Relaxed point defects in Cd7ZnTe8 (F-43m)

Each is one defect in a periodic cell, named by the atoms that it adds and removes. Nearby atoms may have rearranged, and its site needn't be the most stable one. Unless it was free, the lattice is the bulk crystal's, which may come from another functional.

Zn in place of one Te atom (Cd28Te31Zn5, charge -2), relaxed in r2SCAN+rVV10:
64
Lattice="0 12.9239 0 -12.9239 0 0 0 0 12.9239" pbc="T T T"
Zn -12.917 6.474 0.036
Cd -9.662 9.661 0.016
Zn -6.464 12.918 0.036
Cd -0.008 12.912 0.031
Cd -3.2 9.728 0.081
Te -8.056 1.535 1.517
Te -11.405 4.844 1.508
Te -1.668 1.59 1.636
Te -4.854 4.854 1.624
Te -1.529 8.01 1.603
Te -11.317 11.268 1.638
Te -4.929 11.381 1.608
Te -8.1 8.025 1.662
Cd -7.105 3.786 3.053
Cd -9.164 5.723 3.071
Cd -9.708 0.02 3.245
Cd -12.918 3.199 3.242
Cd -3.389 0.127 3.334
Cd -3.254 6.483 3.269
Cd -12.785 9.549 3.332
Cd -6.455 9.646 3.267
Te -5.135 1.928 4.689
Te -11 7.788 4.684
Te -1.547 11.378 4.823
Te -11.437 1.488 4.931
Te -1.596 4.855 4.87
Te -8.068 11.322 4.869
Te -4.868 8.05 4.973
Zn -7.915 4.997 5.385
Cd -9.649 3.357 6.163
Cd -6.459 0.153 6.42
Cd -3.33 3.243 6.418
Cd -12.785 6.491 6.417
Cd -9.676 9.582 6.417
Cd -3.185 9.752 6.411
Zn -0.044 12.872 6.429
Zn -6.438 6.425 6.471
Te -1.593 1.554 7.945
Te -11.36 11.326 7.944
Te -1.555 8.094 8.025
Te -4.846 11.383 8.021
Te -8.152 1.67 8.059
Te -11.294 4.806 8.088
Te -4.822 4.944 8.117
Te -7.961 8.072 8.089
Cd -0.063 3.259 9.643
Cd -9.653 12.868 9.631
Cd -3.233 0.05 9.683
Cd -6.456 3.232 9.665
Cd -9.679 6.479 9.667
Cd -3.122 6.484 9.723
Cd -12.869 9.694 9.684
Cd -6.451 9.792 9.701
Te -11.376 1.542 11.219
Te -8.067 4.856 11.335
Te -4.786 8.147 11.291
Te -1.617 11.306 11.299
Te -4.936 1.538 11.395
Te -1.527 4.909 11.43
Te -11.374 7.998 11.397
Te -8.02 11.384 11.421
Cd -9.754 3.162 12.841
Cd -3.253 3.245 12.92
Cd -6.405 6.535 12.911

Zn in place of one Te atom (Cd28Te31Zn5, charge -4), relaxed in r2SCAN+rVV10:
64
Lattice="0 12.9239 0 -12.9239 0 0 0 0 12.9239" pbc="T T T"
Cd -9.709 3.214 0.009
Cd -3.37 3.393 0.042
Cd -9.538 9.561 0.037
Cd -3.24 9.684 0.023
Cd -6.518 6.407 0.198
Te -8.019 1.483 1.5
Te -1.682 1.612 1.533
Te -11.438 4.904 1.501
Te -11.315 11.243 1.533
Te -1.602 7.957 1.563
Te -4.966 11.323 1.564
Te -8.253 7.874 1.843
Te -5.057 4.674 1.851
Cd -0.008 3.176 3.181
Cd -3.351 6.424 3.242
Cd -6.5 9.572 3.24
Cd -0.051 9.694 3.196
Cd -9.747 12.914 3.181
Cd -3.23 12.875 3.197
Cd -6.964 3.143 3.668
Cd -9.773 5.964 3.663
Zn -7.532 5.391 4.726
Te -4.79 1.564 4.844
Te -1.592 4.863 4.844
Te -11.359 8.133 4.84
Te -8.061 11.33 4.845
Te -11.348 1.575 4.894
Te -1.494 11.43 4.9
Te -4.847 8.077 4.99
Cd -9.282 3.642 5.484
Zn -12.873 0.048 6.437
Cd -3.156 9.765 6.409
Cd -6.467 0.069 6.53
Cd -3.228 3.239 6.476
Zn -6.508 6.409 6.521
Cd -12.849 6.455 6.528
Cd -9.683 9.689 6.476
Te -8.195 1.846 7.823
Te -11.073 4.727 7.822
Te -1.485 1.591 8.023
Te -11.332 11.434 8.022
Te -4.845 4.918 8.102
Te -8.002 8.075 8.101
Te -1.611 8.092 8.11
Te -4.828 11.311 8.111
Cd -9.505 0.123 9.573
Cd -6.507 3.174 9.617
Cd -12.798 3.421 9.574
Cd -9.747 6.417 9.617
Cd -3.211 0.085 9.682
Cd -12.839 9.71 9.681
Cd -3.206 6.462 9.772
Cd -6.461 9.715 9.77
Te -11.294 1.629 11.214
Te -8.073 4.85 11.309
Te -1.62 11.302 11.3
Te -4.939 1.556 11.381
Te -1.543 4.867 11.375
Te -11.368 7.983 11.381
Te -4.908 8.014 11.413
Te -8.055 11.381 11.372
Cd -12.886 0.041 12.883
Zn -0.037 6.44 12.896
Zn -6.482 12.886 12.894

Zn in place of one Te atom (Cd28Te31Zn5, charge +1, atomic moments summing to 0.4 μB), loosely relaxed in r2SCAN+rVV10:
64
Lattice="0 12.9239 0 -12.9239 0 0 0 0 12.9239" pbc="T T T"
Cd -6.471 6.454 0.015
Zn -0.034 6.49 0.021
Zn -6.432 12.889 0.017
Cd -3.156 9.766 0.059
Cd -12.743 0.181 0.203
Te -8.017 1.529 1.505
Te -11.393 4.904 1.506
Te -1.709 1.586 1.607
Te -4.861 4.802 1.606
Te -1.579 7.985 1.587
Te -8.122 8.062 1.607
Te -11.338 11.214 1.606
Te -4.938 11.346 1.586
Cd -6.501 3.204 3.222
Cd -0.013 3.244 3.189
Cd -9.72 6.423 3.223
Cd -3.268 6.447 3.235
Cd -6.476 9.655 3.235
Cd -9.679 12.911 3.187
Cd -0.069 9.658 3.273
Cd -3.266 12.855 3.274
Te -11.369 1.553 4.844
Te -1.61 4.849 4.849
Te -8.075 11.312 4.848
Te -4.857 1.608 4.853
Te -8.025 4.897 4.902
Te -4.956 7.967 4.921
Te -11.318 8.067 4.854
Te -1.549 11.375 4.94
Zn -12.887 0.037 6.401
Cd -9.702 3.222 6.425
Cd -3.257 9.667 6.396
Cd -3.252 3.256 6.457
Zn -6.498 6.426 6.478
Cd -0.01 6.481 6.491
Cd -9.668 9.671 6.458
Cd -6.444 12.915 6.488
Te -1.491 1.587 7.95
Te -4.925 4.902 8.028
Te -8.022 7.999 8.029
Te -11.338 11.431 7.951
Te -8.076 1.621 8.079
Te -11.303 4.848 8.079
Te -1.657 8.105 8.116
Te -4.818 11.271 8.112
Cd -3.097 0.012 9.574
Cd -12.909 9.82 9.573
Cd -6.407 3.188 9.717
Cd -0.042 3.285 9.68
Cd -9.736 6.517 9.718
Cd -3.274 6.45 9.724
Cd -6.472 9.652 9.72
Cd -9.639 12.881 9.68
Te -11.342 1.583 11.236
Zn -1.788 11.136 11.214
Te -4.831 1.424 11.342
Te -8.083 4.84 11.285
Te -11.5 8.092 11.344
Te -1.556 4.932 11.385
Te -4.826 8.099 11.373
Te -7.992 11.367 11.383
Cd -3.261 3.242 12.84
Cd -9.68 9.663 12.84
Cd -9.701 3.221 12.897

Zn in place of one Te atom (Cd28Te31Zn5, charge -1, atomic moments summing to 0.5 μB), relaxed in r2SCAN+rVV10:
64
Lattice="0 12.9239 0 -12.9239 0 0 0 0 12.9239" pbc="T T T"
Zn -0.007 6.469 0.036
Zn -6.459 12.908 0.035
Cd -0.014 12.912 0.029
Cd -3.199 9.724 0.071
Te -8.047 1.543 1.51
Te -11.379 4.874 1.513
Te -1.638 1.608 1.65
Te -4.849 4.855 1.606
Te -1.541 8.009 1.605
Te -8.073 8.071 1.611
Te -4.919 11.377 1.605
Te -11.316 11.291 1.651
Cd -7.086 3.79 3.022
Cd -9.116 5.812 3.013
Cd -9.693 0.038 3.244
Cd -12.889 3.227 3.243
Cd -3.368 0.126 3.314
Cd -3.264 6.482 3.267
Cd -12.792 9.557 3.317
Cd -6.444 9.655 3.269
Te -5.13 1.932 4.656
Te -10.991 7.791 4.654
Te -1.549 11.375 4.825
Te -1.604 4.854 4.858
Te -8.072 11.318 4.858
Te -11.368 1.556 4.955
Te -4.949 7.973 4.993
Zn -7.964 4.953 5.389
Cd -6.421 0.128 6.364
Cd -3.323 3.222 6.389
Cd -12.798 6.511 6.364
Cd -9.704 9.596 6.386
Cd -3.21 9.717 6.396
Zn -0.026 12.896 6.414
Cd -9.642 3.292 6.47
Zn -6.485 6.43 6.625
Te -1.596 1.55 7.931
Te -11.373 11.325 7.93
Te -1.557 8.087 8.001
Te -4.84 11.372 7.998
Te -8.071 1.595 8.111
Te -11.333 4.859 8.113
Te -4.841 4.908 8.102
Te -8.012 8.078 8.095
Cd -0.077 3.23 9.647
Cd -9.694 12.847 9.644
Cd -3.227 0.035 9.671
Cd -6.444 3.234 9.715
Cd -9.685 6.481 9.715
Cd -3.131 6.487 9.693
Cd -12.888 9.696 9.671
Cd -6.438 9.792 9.686
Te -11.374 1.549 11.224
Te -8.068 4.854 11.347
Te -4.778 8.148 11.267
Te -1.617 11.307 11.295
Te -4.92 1.52 11.399
Te -1.538 4.909 11.408
Te -11.398 8.007 11.399
Te -8.016 11.382 11.404
Cd -9.76 3.163 12.853
Cd -3.237 3.227 12.916
Cd -6.387 6.54 12.89
Cd -9.696 9.689 12.921

Zn in place of one Te atom (Cd28Te31Zn5, charge -3, atomic moments summing to 0.5 μB), loosely relaxed in r2SCAN+rVV10:
64
Lattice="0 12.9239 0 -12.9239 0 0 0 0 12.9239" pbc="T T T"
Cd -9.684 3.237 0.036
Cd -3.373 3.365 0.031
Cd -9.559 9.552 0.029
Cd -3.247 9.676 0.007
Cd -6.524 6.399 0.216
Te -7.993 1.511 1.531
Te -1.681 1.614 1.528
Te -11.412 4.929 1.528
Te -1.589 7.958 1.54
Te -11.309 11.242 1.527
Te -4.965 11.334 1.54
Te -5.056 4.655 1.862
Te -8.269 7.871 1.859
Cd -0.016 3.197 3.164
Cd -3.323 6.408 3.209
Cd -6.516 9.601 3.21
Cd -0.057 9.702 3.177
Cd -9.727 12.906 3.164
Cd -3.222 12.867 3.176
Cd -6.889 3.065 3.783
Cd -9.859 6.036 3.775
Te -1.593 4.861 4.844
Zn -7.573 5.357 4.752
Te -8.062 11.331 4.845
Te -11.389 1.535 4.854
Te -4.751 1.508 4.9
Te -11.416 8.172 4.899
Te -4.77 8.154 4.926
Te -1.481 11.442 4.899
Cd -9.365 3.558 5.374
Zn -6.376 6.545 6.373
Zn -12.879 0.044 6.471
Cd -3.22 3.252 6.486
Cd -9.67 9.701 6.486
Cd -3.122 9.8 6.453
Cd -6.477 0.04 6.561
Cd -12.882 6.445 6.559
Te -8.202 1.832 7.828
Te -11.089 4.719 7.825
Te -1.493 1.592 8.038
Te -4.88 4.949 8.037
Te -7.974 8.04 8.037
Te -11.331 11.429 8.036
Te -1.621 8.089 8.142
Te -4.833 11.3 8.142
Cd -9.536 0.13 9.589
Cd -6.514 3.203 9.592
Cd -12.79 3.387 9.589
Cd -9.721 6.409 9.59
Cd -3.214 0.083 9.698
Cd -12.84 9.709 9.698
Cd -3.242 6.443 9.759
Cd -6.479 9.678 9.759
Te -11.277 1.644 11.255
Te -8.068 4.855 11.307
Te -1.619 11.304 11.305
Te -4.957 1.574 11.358
Te -1.547 4.866 11.368
Te -11.349 7.966 11.357
Te -4.925 7.997 11.419
Te -8.054 11.376 11.367
Cd -12.888 0.036 12.88
Zn -0.016 6.434 12.89
Zn -6.49 12.907 12.891

One interstitial Cd atom (Cd57Te64Zn8, charge +2), relaxed in r2SCAN+rVV10:
129
Lattice="-12.9239 0 12.9239 0 12.9239 12.9239 -12.9239 12.9239 0" pbc="T T T"
Te -1.622 1.616 1.609
Te -4.849 4.844 1.608
Te -8.081 8.077 1.6
Te -11.311 11.309 1.597
Cd -9.732 12.95 3.219
Te -4.849 1.615 4.837
Te -1.617 4.847 4.839
Te -11.301 8.088 4.794
Te -8.098 11.291 4.79
Te -7.998 4.913 4.906
Te -4.917 7.995 4.906
Te -14.476 11.391 4.906
Te -11.394 14.473 4.904
Cd -9.657 3.226 6.431
Cd -3.232 9.652 6.431
Zn -12.932 12.927 6.45
Cd -9.729 16.153 6.427
Cd -3.234 3.228 6.457
Zn -6.467 6.46 6.451
Cd -0.007 6.456 6.451
Cd -9.701 9.689 6.473
Cd -12.798 6.593 6.58
Cd -6.611 12.779 6.581
Te -4.919 4.915 7.983
Te -8.018 8.011 7.996
Te -11.384 11.378 7.991
Te -14.477 14.474 7.988
Te -8.081 1.606 8.075
Te -11.306 4.808 8.075
Te -14.583 8.088 8.078
Te -1.611 8.077 8.076
Te -17.784 11.307 8.07
Te -4.814 11.299 8.074
Te -8.094 14.575 8.077
Te -11.309 17.778 8.07
Cd -16.162 12.948 9.648
Cd -12.949 3.228 9.724
Cd -6.433 3.226 9.65
Cd -3.234 6.428 9.652
Cd -9.705 6.487 9.675
Cd -12.9 9.688 9.676
Cd -6.493 9.694 9.676
Cd -9.698 12.893 9.677
Cd -3.237 12.942 9.719
Cd -12.952 16.153 9.65
Cd -6.442 16.15 9.715
Te -11.308 1.606 11.301
Te -8.104 4.805 11.276
Te -17.78 8.078 11.302
Te -4.817 8.093 11.28
Te -14.586 11.29 11.278
Te -1.613 11.304 11.3
Te -11.299 14.575 11.283
Te -8.082 17.773 11.3
Te -14.476 4.913 11.383
Te -11.385 8.009 11.363
Te -20.937 11.372 11.371
Te -8.014 11.378 11.364
Te -17.862 14.451 11.35
Te -4.918 14.472 11.378
Te -14.45 17.862 11.35
Te -11.373 20.937 11.367
Cd -6.624 6.606 12.757
Cd -12.792 12.776 12.762
Cd -16.151 16.15 12.756
Cd -9.731 3.227 12.945
Zn -12.932 6.461 12.916
Cd -16.159 9.657 12.945
Cd -9.702 9.693 12.883
Cd -3.237 9.721 12.94
Zn -19.403 12.91 12.905
Zn -6.468 12.927 12.913
Cd -0.013 12.927 12.921
Cd -9.666 16.15 12.941
Zn -12.912 19.403 12.903
Cd -6.46 19.375 12.921
Te -17.861 11.361 14.442
Te -20.955 14.455 14.444
Te -11.362 17.861 14.44
Te -14.455 20.957 14.442
Te -11.398 4.914 14.46
Te -14.477 7.997 14.467
Te -4.917 11.393 14.458
Te -14.505 14.503 14.505
Te -8.003 14.474 14.465
Te -17.817 17.82 14.482
Te -8.099 8.094 14.564
Te -11.305 11.299 14.565
Cd -12.922 3.228 16.147
Cd -9.73 6.43 16.145
Cd -16.158 6.461 16.148
Cd -19.357 9.655 16.142
Cd -12.95 9.654 16.148
Cd -6.438 9.725 16.141
Cd -9.662 12.942 16.145
Cd -3.235 12.913 16.147
Cd -19.544 16.16 16.148
Cd -16.178 16.159 16.127
Cd -6.47 16.15 16.147
Cd -9.66 19.353 16.144
Cd -16.161 19.551 16.148
Cd -12.953 22.651 16.145
Cd -16.15 12.755 16.158
Cd -12.755 16.147 16.152
Te -11.307 8.078 17.77
Te -8.081 11.304 17.769
Te -17.803 14.507 17.801
Te -14.513 17.798 17.793
Te -14.444 11.353 17.863
Te -11.353 14.444 17.859
Te -20.955 17.864 17.854
Te -17.867 20.958 17.852
Zn -12.907 12.907 19.403
Cd -6.462 12.926 19.372
Zn -19.407 19.404 19.397
Cd -22.618 22.613 19.399
Cd -16.159 22.65 19.352
Cd -16.155 16.153 19.552
Te -11.372 11.37 20.935
Te -17.867 17.865 20.948
Te -20.942 20.939 20.936
Te -14.45 14.447 20.955
Cd -22.619 19.398 22.613
Cd -16.158 19.357 22.645
Cd -25.83 22.612 22.613
Cd -19.406 22.614 22.613
Cd -22.616 25.822 22.615
Cd -16.16 16.15 25.833
Cd -22.618 22.613 25.823

One interstitial Zn atom (Cd56Te64Zn9, charge +2), relaxed in r2SCAN+rVV10:
129
Lattice="-12.9239 0 12.9239 0 12.9239 12.9239 -12.9239 12.9239 0" pbc="T T T"
Te -1.62 1.619 1.607
Te -4.846 4.845 1.604
Te -8.078 8.078 1.599
Te -11.309 11.311 1.595
Cd -12.943 9.724 3.223
Cd -6.439 9.662 3.221
Cd -9.722 12.941 3.222
Te -4.847 1.616 4.83
Te -1.614 4.849 4.834
Te -11.31 8.078 4.805
Te -8.074 11.313 4.806
Te -7.999 4.914 4.901
Te -4.912 8.002 4.9
Te -14.473 11.389 4.902
Te -11.386 14.476 4.9
Cd -9.658 3.23 6.43
Zn -6.465 6.466 6.441
Cd -16.153 9.726 6.431
Cd -3.231 9.657 6.43
Zn -12.926 12.928 6.443
Cd -9.724 16.152 6.429
Cd -3.232 3.23 6.452
Cd -12.874 6.515 6.491
Cd -9.694 9.695 6.463
Cd -6.514 12.874 6.491
Te -11.32 4.822 8.049
Te -4.919 4.919 7.975
Te -8.013 8.014 7.986
Te -4.82 11.321 8.049
Te -11.38 11.381 7.984
Te -14.473 14.475 7.981
Te -8.081 1.606 8.068
Te -14.566 8.072 8.053
Te -1.608 8.08 8.069
Te -17.783 11.308 8.066
Te -8.07 14.568 8.052
Te -11.307 17.78 8.066
Cd -6.438 3.234 9.64
Cd -3.237 6.434 9.644
Cd -16.154 12.945 9.642
Cd -12.946 16.15 9.646
Cd -12.938 3.234 9.714
Cd -16.15 6.442 9.71
Cd -9.707 6.488 9.656
Cd -12.897 9.684 9.658
Cd -6.489 9.706 9.657
Cd -9.684 12.896 9.658
Cd -3.235 12.935 9.712
Cd -6.445 16.149 9.71
Te -11.307 1.608 11.296
Te -8.094 4.819 11.275
Te -17.777 8.077 11.295
Te -4.824 8.09 11.277
Te -14.571 11.298 11.278
Te -1.609 11.306 11.297
Te -17.868 14.448 11.333
Te -11.3 14.565 11.279
Te -8.078 17.775 11.297
Te -14.446 17.869 11.337
Te -14.474 4.914 11.37
Te -11.381 8.012 11.354
Te -20.935 11.373 11.367
Te -8.01 11.382 11.355
Te -4.912 14.475 11.368
Te -11.373 20.935 11.366
Cd -16.157 16.154 12.717
Cd -6.572 6.562 12.794
Cd -12.83 12.821 12.797
Cd -9.727 3.234 12.933
Zn -12.93 6.465 12.9
Cd -16.153 9.659 12.932
Cd -9.697 9.696 12.872
Cd -3.241 9.722 12.93
Zn -19.401 12.912 12.901
Zn -6.466 12.931 12.899
Cd -0.009 12.929 12.92
Cd -9.666 16.147 12.93
Zn -12.913 19.401 12.902
Cd -6.457 19.377 12.919
Te -11.396 4.921 14.45
Te -17.861 11.358 14.434
Te -4.921 11.397 14.448
Te -20.959 14.455 14.436
Te -11.355 17.862 14.435
Te -14.453 20.965 14.436
Te -14.473 7.998 14.456
Te -8.087 8.086 14.547
Te -11.31 11.308 14.55
Te -7.999 14.474 14.456
Te -17.743 17.749 14.55
Te -14.575 14.577 14.557
Cd -12.916 3.231 16.142
Cd -9.73 6.437 16.133
Cd -16.154 6.464 16.142
Cd -12.941 9.652 16.136
Cd -6.443 9.729 16.13
Cd -16.136 12.729 16.14
Cd -9.656 12.937 16.133
Cd -3.234 12.91 16.141
Cd -12.727 16.135 16.139
Cd -19.573 16.168 16.141
Zn -16.164 16.165 16.088
Cd -6.47 16.151 16.142
Cd -9.663 19.361 16.145
Cd -16.168 19.583 16.142
Te -17.718 14.59 17.706
Te -14.587 17.724 17.703
Te -11.304 8.079 17.764
Te -8.08 11.305 17.764
Te -14.435 11.347 17.856
Te -11.344 14.439 17.853
Te -20.961 17.873 17.852
Te -17.871 20.97 17.851
Cd -12.928 6.457 19.37
Zn -12.906 12.908 19.395
Cd -6.459 12.927 19.366
Zn -19.403 19.405 19.392
Cd -22.616 22.613 19.394
Cd -16.153 16.155 19.569
Te -11.373 11.372 20.927
Te -17.865 17.868 20.946
Te -20.939 20.938 20.93
Te -14.445 14.447 20.951
Cd -22.618 19.398 22.609
Cd -25.828 22.612 22.61
Cd -19.403 22.614 22.609
Cd -22.615 25.822 22.609
Cd -16.156 16.152 25.827
Cd -22.617 22.613 25.823

Te in place of one Cd atom (Cd55Te65Zn8, charge +2), relaxed in r2SCAN+rVV10:
128
Lattice="-12.9239 0 12.9239 0 12.9239 12.9239 -12.9239 12.9239 0" pbc="T T T"
Te -4.855 4.855 1.631
Te -8.074 8.073 1.635
Te -1.709 1.727 1.713
Te -11.213 11.226 1.68
Te -11.287 8.075 4.848
Te -4.851 1.638 4.851
Te -8.011 4.911 4.921
Te -1.632 4.854 4.853
Te -4.92 7.995 4.918
Te -8.07 11.29 4.85
Te -14.458 11.391 4.927
Te -11.369 14.481 4.941
Zn -6.47 6.455 6.469
Cd -9.697 9.694 6.505
Zn -12.92 12.93 6.493
Cd -16.151 16.149 6.502
Te -4.922 4.912 8.009
Te -8.012 8.006 8.014
Te -11.377 11.384 8.014
Te -14.468 14.474 8.016
Te -8.082 1.631 8.08
Te -11.294 4.842 8.08
Te -14.531 8.09 8.072
Te -1.639 8.071 8.071
Te -17.762 11.32 8.07
Te -4.85 11.292 8.071
Te -8.078 14.54 8.078
Te -11.311 17.772 8.075
Cd -9.701 6.494 9.702
Cd -12.908 9.7 9.697
Cd -6.501 9.695 9.699
Cd -16.145 12.933 9.696
Cd -9.696 12.91 9.697
Cd -19.347 16.142 9.7
Cd -12.932 16.148 9.696
Cd -16.152 19.336 9.697
Te -11.219 1.677 11.222
Te -1.683 11.221 11.211
Te -8.08 4.842 11.293
Te -17.765 8.083 11.309
Te -4.846 8.076 11.288
Te -14.536 11.311 11.308
Te -11.306 14.541 11.306
Te -8.076 17.772 11.308
Te -14.471 4.949 11.373
Te -11.377 8.022 11.376
Te -20.896 11.376 11.374
Te -8.014 11.384 11.376
Te -17.826 14.469 11.377
Te -4.94 14.483 11.367
Te -14.466 17.832 11.376
Te -11.371 20.902 11.368
Zn -12.923 6.501 12.921
Cd -6.465 6.461 12.928
Cd -16.147 9.697 12.934
Cd -9.697 9.7 12.909
Zn -19.348 12.926 12.922
Cd -12.922 12.925 12.921
Zn -6.494 12.932 12.92
Cd -16.146 16.147 12.909
Cd -9.696 16.149 12.932
Zn -12.924 19.355 12.921
Te -12.926 25.834 12.93
Cd -22.552 16.218 13.031
Cd -16.221 22.557 13.013
Te -11.376 4.95 14.468
Te -14.471 8.019 14.469
Te -8.072 8.09 14.531
Te -11.31 11.312 14.535
Te -17.832 11.378 14.467
Te -4.929 11.396 14.46
Te -20.902 14.475 14.473
Te -14.539 14.54 14.538
Te -8.017 14.475 14.467
Te -17.762 17.777 14.527
Te -11.378 17.834 14.463
Te -14.463 20.925 14.461
Cd -16.148 6.496 16.148
Cd -12.934 9.698 16.146
Cd -16.147 12.905 16.146
Cd -9.697 12.933 16.145
Cd -12.908 16.147 16.145
Cd -19.339 9.691 16.151
Cd -22.541 13.027 16.23
Cd -6.501 16.148 16.151
Cd -25.742 16.232 16.229
Cd -19.376 16.179 16.168
Cd -9.696 19.336 16.151
Cd -22.591 19.391 16.166
Cd -16.163 19.394 16.162
Cd -19.371 22.611 16.161
Cd -13.011 22.552 16.219
Cd -16.217 25.767 16.221
Te -11.31 8.082 17.763
Te -8.071 11.32 17.76
Te -14.47 11.378 17.83
Te -17.765 14.537 17.762
Te -11.379 14.47 17.826
Te -14.528 17.777 17.76
Te -20.923 17.85 17.834
Te -17.831 20.943 17.83
Cd -16.153 9.691 19.339
Zn -12.926 12.927 19.347
Cd -9.7 16.142 19.348
Cd -19.384 12.94 19.385
Cd -22.589 16.181 19.383
Cd -16.17 16.18 19.374
Cd -25.835 19.387 19.383
Zn -19.378 19.4 19.374
Cd -12.93 19.383 19.389
Cd -22.592 22.601 19.373
Cd -16.161 22.61 19.372
Cd -19.388 25.845 19.387
Te -11.38 11.376 20.893
Te -14.475 14.477 20.901
Te -17.836 17.852 20.919
Te -20.927 20.94 20.924
Cd -16.226 13.028 22.544
Cd -25.737 22.531 22.531
Cd -22.541 25.723 22.537
Cd -19.382 16.182 22.588
Cd -13.029 16.216 22.554
Cd -22.59 19.383 22.588
Cd -16.168 19.391 22.59
Cd -19.374 22.6 22.589
Cd -16.227 16.232 25.745
Cd -22.532 22.531 25.731
Cd -19.385 19.387 25.833

Te in place of one Zn atom (Cd56Te65Zn7, charge +2), relaxed in r2SCAN+rVV10:
128
Lattice="-12.9239 0 12.9239 0 12.9239 12.9239 -12.9239 12.9239 0" pbc="T T T"
Cd -3.234 3.228 0.008
Cd -6.46 6.464 0.042
Cd -9.693 9.685 0.006
Te -1.616 1.609 1.617
Te -4.842 4.846 1.626
Te -8.08 8.083 1.629
Te -11.317 11.306 1.615
Cd -9.696 12.909 3.236
Cd -12.929 16.151 3.235
Te -4.842 1.63 4.842
Te -1.624 4.845 4.841
Te -11.293 8.081 4.843
Te -8.078 11.297 4.842
Te -8.005 4.919 4.917
Te -4.913 8.009 4.914
Te -14.45 11.398 4.897
Te -11.4 14.448 4.891
Cd -6.463 0.043 6.461
Cd -12.876 6.46 6.465
Zn -6.461 6.465 6.461
Cd -0.038 6.463 6.46
Cd -9.686 9.687 6.488
Cd -16.055 9.794 6.54
Zn -12.926 12.928 6.484
Cd -6.462 12.882 6.462
Cd -9.787 16.061 6.511
Cd -16.159 16.16 6.486
Te -4.917 4.92 8.003
Te -8.008 8.01 8.008
Te -11.37 11.386 8.001
Te -14.469 14.484 8.007
Te -8.083 1.627 8.083
Te -11.295 4.841 8.083
Te -14.503 8.08 8.08
Te -1.627 8.082 8.08
Te -17.772 11.347 8.08
Te -4.842 11.298 8.078
Te -8.069 14.527 8.07
Te -11.323 17.783 8.068
Cd -12.916 3.229 9.691
Cd -9.685 6.484 9.687
Cd -12.874 9.717 9.708
Cd -6.485 9.687 9.687
Cd -9.7 12.895 9.702
Cd -3.234 12.909 9.696
Cd -16.129 12.967 9.71
Cd -12.947 16.148 9.701
Cd -19.356 16.158 9.684
Cd -16.158 19.355 9.685
Cd -12.927 22.609 9.693
Cd -16.045 6.53 9.802
Cd -19.322 9.801 9.801
Cd -6.514 16.061 9.791
Cd -9.792 19.339 9.793
Te -11.313 1.608 11.31
Te -8.082 4.839 11.294
Te -17.768 8.082 11.336
Te -4.843 8.081 11.293
Te -14.535 11.312 11.306
Te -1.615 11.305 11.315
Te -11.301 14.548 11.301
Te -8.069 17.784 11.327
Te -14.444 4.89 11.405
Te -11.371 8.008 11.372
Te -20.96 11.403 11.407
Te -8.001 11.384 11.37
Te -4.891 14.448 11.401
Te -17.84 14.476 11.372
Te -14.466 17.846 11.369
Te -11.407 20.958 11.407
Cd -9.692 3.228 12.915
Zn -12.923 6.49 12.924
Cd -6.462 6.458 12.877
Cd -9.706 9.715 12.878
Zn -19.363 12.923 12.92
Cd -12.918 12.929 12.92
Zn -6.485 12.927 12.927
Cd -16.129 16.137 12.876
Zn -12.93 19.368 12.93
Cd -16.161 22.607 12.925
Cd -12.927 25.842 12.927
Cd -16.133 9.713 12.962
Cd -9.702 16.147 12.951
Te -11.405 4.889 14.441
Te -20.966 14.438 14.441
Te -14.472 8.01 14.474
Te -8.079 8.076 14.504
Te -11.305 11.312 14.536
Te -17.842 11.378 14.47
Te -4.898 11.397 14.451
Te -14.538 14.544 14.539
Te -8.007 14.483 14.47
Te -17.773 17.767 14.501
Te -11.37 17.846 14.467
Te -14.457 20.954 14.457
Cd -9.794 6.519 16.048
Cd -19.315 16.031 16.033
Cd -12.957 9.71 16.136
Cd -6.534 9.786 16.058
Cd -16.131 12.879 16.134
Cd -9.708 12.965 16.133
Cd -12.875 16.137 16.132
Cd -16.05 19.297 16.052
Cd -16.158 6.484 16.16
Cd -19.356 9.686 16.159
Cd -6.486 16.16 16.16
Cd -9.685 19.355 16.16
Cd -12.924 22.607 16.162
Cd -16.16 25.843 16.161
Te -21.083 17.664 17.656
Te -17.667 21.081 17.677
Te -11.331 8.078 17.766
Te -8.079 11.341 17.772
Te -14.469 11.375 17.841
Te -17.768 14.508 17.767
Te -11.372 14.476 17.841
Te -14.501 17.767 17.776
Cd -9.795 9.792 19.326
Cd -16.04 16.036 19.316
Cd -16.158 9.685 19.359
Zn -12.922 12.924 19.362
Cd -9.684 16.158 19.359
Te -19.384 19.371 19.385
Te -11.406 11.402 20.954
Te -14.445 14.441 20.964
Te -17.663 17.679 21.082
Te -21.108 21.12 21.116
Cd -9.691 12.92 22.612
